Relaxed structures from a DFT study of Au on Zr's site at the I2 stacking fault on (0001) in Zr (P63/mmc)

They can include metastable forms and reference structures, such as a clean host or a free molecule. Learned potentials proposed many of the starting structures, and made any amorphous part.

A guest at one site (AuZr119), relaxed in r2SCAN:
120
Lattice="9.7341 -5.62 0 0 11.24 0 -1.6224 -0.9367 25.819" pbc="T T T"
Zr 6.487 -3.749 2.556
Zr 1.615 -0.935 2.568
Zr 4.865 -0.937 2.569
Zr 8.106 -0.938 2.567
Zr -0.002 1.867 2.568
Zr 3.241 1.871 2.555
Zr 6.487 1.869 2.568
Zr 1.621 4.682 2.569
Zr 4.862 4.683 2.568
Zr 8.112 4.683 2.569
Zr -0.003 7.492 2.556
Zr 3.241 7.489 2.567
Zr 4.858 -2.81 5.133
Zr 8.116 -2.814 5.137
Zr 3.234 -0.006 5.138
Zr 1.612 2.804 5.138
Zr 4.867 2.81 5.133
Zr 8.106 2.816 5.139
Zr -0.004 5.612 5.133
Zr 6.492 5.612 5.139
Zr 1.621 8.435 5.137
Zr -0.006 -0.003 5.181
Zr 6.486 -0.002 5.162
Zr 3.241 5.618 5.162
Zr 6.456 -3.735 7.688
Zr 8.111 -0.963 7.739
Zr 1.57 -0.916 7.738
Zr 4.834 -0.936 7.74
Zr -0.008 1.818 7.738
Zr 3.264 1.884 7.69
Zr 6.498 1.888 7.74
Zr 1.607 4.655 7.74
Zr 4.884 4.684 7.74
Zr 8.15 4.706 7.742
Zr -0.007 7.459 7.688
Zr 3.221 7.506 7.739
Zr 4.879 -2.828 10.31
Zr 8.124 -2.841 10.3
Au -0.006 -0.003 10.301
Zr 3.194 -0.014 10.303
Zr 6.478 -0.006 10.308
Zr 1.585 2.773 10.303
Zr 4.835 2.791 10.311
Zr 8.116 2.841 10.301
Zr -0.01 5.639 10.31
Zr 3.234 5.613 10.308
Zr 6.518 5.608 10.301
Zr 1.602 8.456 10.3
Zr 8.135 -4.688 12.864
Zr 3.3 -1.897 12.912
Zr 6.531 -1.877 12.881
Zr 1.62 0.935 12.873
Zr 4.851 0.915 12.881
Zr 8.111 0.976 12.879
Zr 3.218 3.743 12.881
Zr 6.446 3.722 12.914
Zr 0.007 3.807 12.912
Zr 4.9 6.536 12.879
Zr 1.64 6.594 12.881
Zr 0.007 9.389 12.864
Zr 1.623 -0.93 15.449
Zr 0.006 1.871 15.449
Zr 8.125 4.691 15.447
Zr 6.516 -3.754 15.452
Zr 4.882 -0.936 15.482
Zr 8.119 -0.923 15.482
Zr 3.235 1.867 15.457
Zr 6.49 1.871 15.482
Zr 1.63 4.696 15.482
Zr 4.866 4.685 15.482
Zr 0.007 7.52 15.452
Zr 3.26 7.493 15.482
Zr 8.121 -4.683 18.055
Zr 3.246 -1.868 18.066
Zr 6.494 -1.874 18.06
Zr 1.625 0.938 18.055
Zr 4.871 0.942 18.062
Zr 8.119 0.941 18.06
Zr 0.006 3.745 18.066
Zr 3.251 3.748 18.062
Zr 6.499 3.752 18.066
Zr 1.624 6.561 18.06
Zr 4.875 6.561 18.06
Zr 0.005 9.374 18.055
Zr 6.493 -3.745 20.634
Zr 1.626 -0.935 20.637
Zr 4.871 -0.935 20.639
Zr 8.115 -0.936 20.638
Zr 0.004 1.875 20.637
Zr 3.247 1.875 20.636
Zr 6.492 1.876 20.638
Zr 1.626 4.686 20.639
Zr 4.871 4.684 20.638
Zr 8.115 4.685 20.638
Zr 0.003 7.496 20.634
Zr 3.247 7.495 20.638
Zr 8.112 -4.683 23.22
Zr 3.246 -1.872 23.223
Zr 6.489 -1.874 23.221
Zr 1.623 0.937 23.217
Zr 4.869 0.937 23.22
Zr 8.113 0.937 23.217
Zr 0.002 3.747 23.223
Zr 3.245 3.748 23.22
Zr 6.49 3.747 23.225
Zr 1.622 6.557 23.221
Zr 4.868 6.557 23.217
Zr 0 9.367 23.22
Zr 6.489 -3.747 25.8
Zr -1.621 -0.936 25.801
Zr 1.623 -0.937 25.8
Zr 4.868 -0.937 25.807
Zr 8.112 -0.937 25.799
Zr 0 1.874 25.8
Zr 3.246 1.874 25.798
Zr 6.489 1.873 25.801
Zr 1.623 4.684 25.807
Zr 4.866 4.683 25.801
Zr -0.001 7.494 25.8
Zr 3.244 7.493 25.799

A guest at one site (AuZr119), relaxed in r2SCAN:
120
Lattice="9.7341 -5.62 0 0 11.24 0 -1.6224 -0.9367 25.819" pbc="T T T"
Zr 4.86 2.806 -0.002
Zr 6.491 -3.747 2.58
Zr 1.64 -0.928 2.569
Zr 4.849 -0.927 2.568
Zr 8.114 -0.938 2.561
Zr 0.016 1.884 2.569
Zr 3.243 1.873 2.641
Zr 6.474 1.883 2.568
Zr 1.622 4.663 2.568
Zr 4.867 4.666 2.568
Zr 8.108 4.681 2.561
Zr 0.001 7.494 2.58
Zr 3.245 7.496 2.561
Zr 4.87 -2.786 5.137
Zr 8.131 -2.827 5.139
Zr -0.038 -0.022 5.109
Zr 6.522 -0.022 5.11
Zr 8.089 2.792 5.139
Zr 0.022 5.611 5.137
Zr 6.462 5.609 5.139
Zr 3.242 5.659 5.11
Zr 1.617 8.455 5.139
Zr 3.241 0.041 5.199
Zr 1.656 2.787 5.199
Zr 4.829 2.788 5.196
Zr 6.483 -3.75 7.726
Zr 8.169 -0.974 7.725
Zr 1.56 -0.886 7.711
Zr 4.919 -0.891 7.71
Zr 0.012 1.794 7.711
Zr 6.462 1.793 7.711
Au 3.241 1.871 7.74
Zr 8.044 4.644 7.724
Zr 1.688 4.706 7.71
Zr 4.784 4.699 7.711
Zr -0.006 7.489 7.726
Zr 3.241 7.561 7.725
Zr 3.239 0.014 10.227
Zr 1.632 2.798 10.227
Zr 4.848 2.799 10.232
Zr 4.877 -2.783 10.306
Zr 8.125 -2.841 10.304
Zr -0.052 -0.03 10.314
Zr 6.529 -0.031 10.316
Zr 8.086 2.778 10.303
Zr 0.028 5.615 10.306
Zr 6.448 5.613 10.303
Zr 3.238 5.67 10.316
Zr 1.602 8.457 10.304
Zr 1.635 0.944 12.835
Zr 4.861 0.942 12.836
Zr 3.246 3.739 12.836
Zr 8.109 -4.681 12.903
Zr 6.497 -1.876 12.907
Zr 3.248 -1.843 12.851
Zr 8.121 0.938 12.905
Zr 0.028 3.735 12.851
Zr 6.469 3.735 12.853
Zr 1.624 6.565 12.907
Zr 4.873 6.564 12.905
Zr 0.001 9.363 12.903
Zr 3.249 1.876 15.45
Zr 6.494 -3.745 15.496
Zr 1.627 -0.926 15.461
Zr 4.87 -0.926 15.463
Zr 8.13 -0.941 15.478
Zr 0.011 1.872 15.461
Zr 6.486 1.873 15.463
Zr 1.634 4.681 15.463
Zr 4.865 4.681 15.463
Zr 8.103 4.679 15.476
Zr 0.003 7.497 15.496
Zr 3.25 7.511 15.478
Zr 8.118 -4.682 18.067
Zr 3.246 -1.87 18.06
Zr 6.49 -1.869 18.068
Zr 1.626 0.939 18.058
Zr 4.866 0.94 18.058
Zr 8.109 0.937 18.069
Zr 0.003 3.746 18.06
Zr 3.247 3.745 18.058
Zr 6.49 3.747 18.06
Zr 1.626 6.555 18.068
Zr 4.866 6.555 18.069
Zr 0.004 9.371 18.067
Zr 6.492 -3.747 20.645
Zr 1.626 -0.933 20.641
Zr 4.869 -0.934 20.638
Zr 8.117 -0.937 20.643
Zr 0.005 1.874 20.641
Zr 3.247 1.874 20.642
Zr 6.489 1.873 20.64
Zr 1.626 4.683 20.638
Zr 4.867 4.683 20.64
Zr 8.114 4.684 20.639
Zr 0.001 7.495 20.645
Zr 3.246 7.498 20.643
Zr 8.115 -4.682 23.225
Zr 3.243 -1.871 23.225
Zr 6.489 -1.873 23.223
Zr 1.624 0.938 23.228
Zr 4.868 0.939 23.225
Zr 8.112 0.938 23.23
Zr 0.001 3.744 23.225
Zr 3.247 3.746 23.225
Zr 6.492 3.748 23.221
Zr 1.623 6.556 23.223
Zr 4.868 6.556 23.23
Zr 0.003 9.369 23.225
Zr 3.246 -3.744 25.807
Zr 6.493 -3.746 25.807
Zr -1.622 -0.936 25.801
Zr 1.623 -0.927 25.816
Zr 4.868 -0.936 25.801
Zr 0.009 1.869 25.816
Zr 6.49 1.874 25.807
Zr -1.62 4.683 25.807
Zr 1.624 4.684 25.801
Zr 4.868 4.683 25.807
Zr 0.002 7.496 25.807

A guest at one site (AuZr119), relaxed in r2SCAN:
120
Lattice="9.7341 -5.62 0 0 11.24 0 -1.6224 -0.9367 25.819" pbc="T T T"
Zr 3.243 0.036 0.03
Zr 1.653 2.791 0.03
Zr 4.835 2.792 0.029
Zr 6.488 -3.747 2.558
Zr 8.149 -0.958 2.556
Zr 1.586 -0.878 2.558
Zr 4.901 -0.879 2.557
Zr 0.033 1.812 2.558
Zr 6.452 1.812 2.558
Au 3.243 1.872 2.554
Zr 1.689 4.684 2.557
Zr 4.795 4.682 2.558
Zr 8.071 4.66 2.556
Zr -0.001 7.492 2.558
Zr 3.245 7.536 2.556
Zr 4.868 -2.778 5.12
Zr 8.137 -2.831 5.119
Zr -0.033 -0.019 5.148
Zr 3.241 0.037 5.073
Zr 6.515 -0.019 5.148
Zr 1.653 2.789 5.073
Zr 4.83 2.789 5.073
Zr 8.081 2.788 5.119
Zr 0.029 5.605 5.12
Zr 6.455 5.604 5.119
Zr 3.241 5.651 5.148
Zr 1.616 8.462 5.119
Zr 3.239 1.87 7.628
Zr 6.484 -3.75 7.691
Zr 1.634 -0.928 7.71
Zr 4.842 -0.928 7.711
Zr 8.101 -0.937 7.71
Zr 0.013 1.879 7.71
Zr 6.466 1.88 7.71
Zr 1.617 4.657 7.711
Zr 4.861 4.66 7.71
Zr 8.109 4.682 7.71
Zr -0.006 7.491 7.691
Zr 3.239 7.484 7.71
Zr 4.863 -2.817 10.291
Zr 8.102 -2.811 10.291
Zr -0.007 -0.004 10.305
Zr 3.238 0.004 10.287
Zr 6.486 -0.004 10.305
Zr 1.623 2.802 10.287
Zr 4.856 2.804 10.286
Zr 8.111 2.808 10.292
Zr -0.008 5.62 10.291
Zr 3.24 5.619 10.305
Zr 6.488 5.621 10.292
Zr 1.617 8.422 10.291
Zr 8.116 -4.679 12.89
Zr 3.249 -1.869 12.883
Zr 6.495 -1.872 12.891
Zr 1.629 0.94 12.893
Zr 4.873 0.941 12.889
Zr 8.12 0.94 12.891
Zr 0.006 3.748 12.883
Zr 3.251 3.749 12.889
Zr 6.495 3.75 12.885
Zr 1.626 6.561 12.891
Zr 4.874 6.562 12.891
Zr 0.006 9.368 12.89
Zr 6.496 -3.746 15.484
Zr 1.629 -0.935 15.483
Zr 4.87 -0.933 15.478
Zr 8.121 -0.933 15.482
Zr 0.005 1.878 15.483
Zr 3.252 1.877 15.485
Zr 6.495 1.875 15.481
Zr 1.627 4.684 15.478
Zr 4.871 4.687 15.481
Zr 8.119 4.687 15.478
Zr 0.004 7.499 15.484
Zr 3.252 7.5 15.482
Zr 8.115 -4.683 18.075
Zr 3.246 -1.872 18.073
Zr 6.491 -1.872 18.069
Zr 1.626 0.939 18.076
Zr 4.87 0.939 18.075
Zr 8.114 0.938 18.079
Zr 0.002 3.747 18.073
Zr 3.249 3.748 18.075
Zr 6.493 3.749 18.068
Zr 1.625 6.558 18.069
Zr 4.87 6.558 18.079
Zr 0.002 9.369 18.075
Zr 4.872 -0.938 20.643
Zr 1.623 4.688 20.643
Zr 8.109 4.682 20.644
Zr 6.492 -3.742 20.652
Zr 1.623 -0.925 20.66
Zr 8.11 -0.937 20.653
Zr 0.011 1.868 20.66
Zr 3.237 1.869 20.661
Zr 6.491 1.878 20.653
Zr 4.872 4.683 20.653
Zr 0.005 7.493 20.652
Zr 3.244 7.492 20.653
Zr 8.127 -4.675 23.228
Zr 3.229 -1.863 23.226
Zr 6.491 -1.874 23.231
Zr 4.853 0.945 23.227
Zr 8.113 0.938 23.245
Zr 0.001 3.728 23.226
Zr 3.245 3.73 23.227
Zr 6.488 3.746 23.231
Zr 1.622 6.558 23.231
Zr 4.868 6.557 23.245
Zr 0.015 9.376 23.228
Zr 1.622 0.937 23.308
Zr 6.517 -3.77 25.809
Zr 3.252 -3.712 25.806
Zr 4.892 -0.951 25.78
Zr 6.462 1.849 25.809
Zr -1.588 4.672 25.806
Zr 1.622 4.712 25.78
Zr 4.833 4.672 25.809
Zr 8.085 4.668 25.78
Zr -0.006 7.529 25.809

A guest at one site (AuZr119), relaxed in r2SCAN:
120
Lattice="9.7341 -5.62 0 0 11.24 0 -1.6224 -0.9367 25.819" pbc="T T T"
Zr 8.104 -0.971 2.548
Zr 1.592 -0.919 2.502
Zr 4.839 -0.916 2.546
Zr 0 1.838 2.502
Zr 6.521 1.885 2.545
Zr 1.626 4.648 2.546
Zr 4.893 4.705 2.545
Zr 8.142 4.701 2.504
Zr 3.211 7.504 2.548
Zr 6.463 -3.732 2.574
Zr 3.271 1.888 2.574
Zr -0.001 7.463 2.574
Zr -0.002 -0.001 5.039
Zr 4.865 -2.811 5.12
Zr 8.125 -2.821 5.123
Zr 3.227 -0.01 5.122
Zr 6.486 -0.001 5.107
Zr 1.605 2.8 5.122
Zr 4.866 2.809 5.12
Zr 8.109 2.824 5.122
Zr -0.002 5.618 5.12
Zr 3.242 5.617 5.107
Zr 6.501 5.611 5.122
Zr 1.62 8.447 5.123
Zr 6.48 -3.746 7.716
Zr 1.609 -0.934 7.698
Zr 4.863 -0.945 7.707
Zr 8.11 -0.936 7.707
Zr -0.005 1.86 7.698
Zr 3.246 1.874 7.715
Zr 6.479 1.871 7.708
Zr 1.613 4.684 7.707
Zr 4.86 4.675 7.708
Zr 8.116 4.686 7.695
Zr -0.005 7.485 7.716
Zr 3.244 7.491 7.707
Zr 4.862 -2.814 10.306
Zr 8.108 -2.813 10.299
Zr -0.008 -0.005 10.295
Zr 3.238 -0.004 10.297
Zr 6.483 -0.005 10.294
Zr 1.615 2.807 10.297
Zr 4.859 2.805 10.307
Zr 8.104 2.807 10.297
Zr -0.006 5.618 10.306
Zr 3.238 5.617 10.294
Zr 6.483 5.615 10.297
Zr 1.618 8.428 10.299
Zr 8.117 -4.682 12.894
Zr 3.25 -1.869 12.896
Zr 6.497 -1.87 12.895
Zr 1.625 0.938 12.887
Zr 4.872 0.937 12.894
Zr 8.116 0.943 12.891
Zr 0.006 3.749 12.896
Zr 3.247 3.751 12.894
Zr 6.496 3.75 12.899
Zr 1.629 6.561 12.895
Zr 4.874 6.557 12.891
Zr 0.004 9.37 12.894
Zr 6.496 -3.745 15.485
Zr 1.626 -0.933 15.485
Zr 4.873 -0.933 15.493
Zr 8.118 -0.932 15.482
Zr 0.005 1.875 15.485
Zr 3.249 1.876 15.48
Zr 6.493 1.875 15.487
Zr 1.629 4.686 15.493
Zr 4.87 4.685 15.487
Zr 8.116 4.686 15.488
Zr 0.005 7.498 15.485
Zr 3.251 7.496 15.482
Zr 8.115 -4.693 18.088
Zr 3.246 -1.875 18.08
Zr 6.494 -1.871 18.08
Zr 1.628 0.94 18.071
Zr 4.866 0.94 18.081
Zr 8.113 0.934 18.071
Zr -0.001 3.749 18.08
Zr 3.247 3.744 18.081
Zr 6.501 3.754 18.089
Zr 1.627 6.56 18.08
Zr 4.866 6.559 18.071
Zr -0.007 9.374 18.088
Zr 6.507 -3.755 20.648
Zr 1.609 -0.944 20.648
Zr -0.013 1.865 20.648
Zr 6.491 1.891 20.648
Zr 4.884 4.676 20.648
Zr 0.001 7.513 20.648
Zr 4.868 -0.936 20.665
Zr 8.113 -0.936 20.65
Zr 3.248 1.875 20.652
Zr 1.623 4.684 20.665
Zr 8.115 4.685 20.73
Zr 3.246 7.495 20.65
Zr 3.219 -1.851 23.232
Zr 6.483 -1.907 23.231
Zr 4.901 0.948 23.232
Zr 8.113 0.907 23.203
Zr 1.649 0.952 23.202
Zr 0.007 3.713 23.232
Zr 3.272 3.77 23.232
Zr 1.59 6.568 23.231
Zr 4.842 6.572 23.203
Zr 8.112 -4.72 23.276
Zr 6.522 3.765 23.275
Zr -0.031 9.385 23.276
Zr 6.455 -3.805 25.797
Zr 8.111 -0.981 25.796
Zr 1.587 -0.877 25.796
Zr 4.868 -0.937 25.798
Zr 0.034 1.813 25.796
Zr 3.283 1.895 25.796
Zr 6.56 1.876 25.796
Zr 1.622 4.684 25.798
Zr 4.904 4.743 25.796
Au 8.112 4.683 25.801
Zr -0.068 7.493 25.797
Zr 3.206 7.514 25.796
